Relaxed structures: P63/mmc SrIn2P2(0001) on Fm-3m MgO(100)

3 cells of SrIn2P2(0001) on 5 of MgO(100), with [11-20] along [001]; the film is strained by +1.9% and −2.0% in the plane and +0.1% along its normal. The learned potential PET-MAD placed the film on the substrate, for up to three pairs of terminations. DFT then relaxed up to 6 Å on each side of the interface, with the rest of the substrate held and the rest of the film rigid, and the same atoms of each slab alone.

The interface (18 In, 45 Mg, 45 O, 18 P and 9 Sr atoms), relaxed in r2SCAN+rVV10:
135
Lattice="2.9591 2.9591 0 -8.8772 5.9181 0 0 0 57.6" pbc="T T F"
O -1.482 1.479 6.709
O 1.477 1.479 6.709
Mg -2.962 2.959 6.725
Mg -0.003 2.959 6.725
Mg 2.956 2.959 6.725
O -4.441 4.438 6.709
O -1.482 4.438 6.709
Mg -5.921 5.918 6.725
Mg -2.962 5.918 6.725
O -4.441 7.397 6.709
Mg -1.482 1.479 8.813
Mg 1.477 1.479 8.813
O -2.962 2.958 8.832
O -0.003 2.958 8.832
O 2.956 2.958 8.832
Mg -4.441 4.439 8.813
Mg -1.482 4.439 8.813
O -5.921 5.918 8.832
O -2.962 5.918 8.832
Mg -4.441 7.397 8.813
O -1.481 1.479 10.925
O 1.478 1.479 10.925
Mg -2.961 2.959 10.908
Mg -0.002 2.959 10.908
Mg 2.957 2.959 10.908
O -4.44 4.438 10.925
O -1.481 4.438 10.925
Mg -5.92 5.918 10.908
Mg -2.961 5.918 10.908
O -4.44 7.397 10.925
O 0 0 13.008
Mg -1.479 1.479 13.008
Mg 1.48 1.48 13.008
O -2.959 2.959 13.008
O 0 2.959 13.008
Mg -4.439 4.439 13.008
Mg -1.479 4.439 13.008
O -5.918 5.918 13.008
O -2.959 5.918 13.008
Mg -4.439 7.398 13.008
Mg 0 0 15.1
O -1.479 1.479 15.1
O 1.48 1.48 15.1
Mg -2.959 2.959 15.1
Mg 0 2.959 15.1
O -4.439 4.439 15.1
O -1.479 4.439 15.1
Mg -5.918 5.918 15.1
Mg -2.959 5.918 15.1
O -4.439 7.398 15.1
O 0 0 17.193
Mg -1.479 1.479 17.193
Mg 1.48 1.48 17.193
O -2.959 2.959 17.193
O 0 2.959 17.193
Mg -4.439 4.439 17.193
Mg -1.479 4.439 17.193
O -5.918 5.918 17.193
O -2.959 5.918 17.193
Mg -4.439 7.398 17.193
Mg -0.006 0.005 19.295
O -1.474 1.473 19.294
Mg -2.961 2.96 19.304
Mg 0.001 2.957 19.303
O -4.448 4.447 19.302
O -1.486 4.444 19.295
Mg -5.917 5.917 19.283
Mg -2.952 5.911 19.298
O -7.387 7.387 19.299
O -4.437 7.396 19.285
Mg -4.437 7.394 21.31
Mg -1.482 1.481 21.404
O 0.01 2.948 21.374
O -2.97 2.969 21.379
Mg -4.44 4.439 21.437
Mg -1.476 4.434 21.408
O -5.916 5.915 21.449
O -2.997 5.955 21.429
Mg -7.396 7.395 21.427
O -5.877 8.835 21.42
O -1.474 1.472 23.44
O -1.483 4.44 23.45
Mg -0.049 0.048 23.548
Mg -2.941 2.939 23.524
Mg -0.011 2.968 23.535
O -4.476 4.474 23.503
O -7.36 7.358 23.477
Mg -5.923 5.921 23.596
Mg -2.907 5.864 23.571
O -4.432 7.388 24.075
In 0.381 2.564 26.408
In -3.327 3.313 26.41
In -4.379 7.327 26.364
P -6.686 6.674 27.313
P -2.751 5.697 27.457
P -1.749 1.735 27.802
Sr -0.077 0.06 29.483
Sr -1.103 4.046 29.548
Sr -5.017 5.001 29.483
P 0.582 2.359 31.457
P -3.364 3.345 31.457
P -4.35 7.29 31.457
In -1.704 1.685 32.592
In -2.691 5.63 32.592
In -6.636 6.617 32.592
In -1.705 1.686 35.372
In -2.692 5.631 35.372
In -6.637 6.618 35.372
P 0.581 2.359 36.507
P -3.364 3.345 36.507
P -4.351 7.29 36.507
Sr -0.085 0.066 38.456
Sr -1.071 4.011 38.456
Sr -5.016 4.998 38.456
P -1.736 1.717 40.406
P -2.722 5.662 40.406
P -6.668 6.649 40.406
In 0.55 2.39 41.541
In -3.395 3.376 41.541
In -4.381 7.321 41.541
In 0.549 2.391 44.321
In -3.396 3.377 44.321
In -4.382 7.322 44.321
P -1.736 1.717 45.456
P -2.722 5.662 45.456
P -6.668 6.649 45.456
Sr -0.076 0.058 47.441
Sr -1.063 4.003 47.441
Sr -5.008 4.989 47.441
P 0.602 2.341 49.367
P -3.343 3.328 49.367
P -4.33 7.273 49.367
In -1.681 1.661 50.579
In -2.667 5.607 50.579
In -6.612 6.593 50.579

The strained slab of P63/mmc SrIn2P2(0001) alone (18 In, 18 P and 9 Sr atoms), relaxed in r2SCAN+rVV10:
45
Lattice="2.9591 2.9591 0 -8.8772 5.9181 0 0 0 38.4" pbc="T T F"
In -3.383 3.33 6.783
In 0.345 2.557 7.287
In -4.33 7.232 7.749
P -6.756 6.699 8.238
P -2.685 5.591 8.434
P -1.745 1.688 8.536
Sr 2.851 3.012 10.446
Sr -1.101 4.003 10.39
Sr -4.968 4.912 10.411
P 0.592 2.311 12.363
P -3.354 3.298 12.363
P -4.34 7.243 12.363
In -1.695 1.638 13.498
In -2.681 5.583 13.498
In -6.626 6.569 13.498
In -1.695 1.639 16.278
In -2.682 5.584 16.278
In -6.627 6.571 16.278
P 0.591 2.311 17.413
P -3.354 3.298 17.413
P -4.341 7.243 17.413
Sr 2.884 2.978 19.362
Sr -1.061 3.964 19.362
Sr -5.007 4.95 19.362
P -1.726 1.67 21.312
P -2.713 5.615 21.312
P -6.658 6.601 21.312
In 0.56 2.342 22.447
In -3.385 3.329 22.447
In -4.372 7.274 22.447
In 0.559 2.343 25.227
In -3.386 3.33 25.227
In -4.372 7.275 25.227
P -1.726 1.67 26.362
P -2.712 5.615 26.362
P -6.658 6.601 26.362
Sr 2.893 2.969 28.347
Sr -1.053 3.956 28.347
Sr -4.998 4.942 28.347
P 0.612 2.294 30.273
P -3.334 3.28 30.273
P -4.32 7.226 30.273
In -1.671 1.614 31.484
In -2.657 5.559 31.484
In -6.602 6.546 31.484
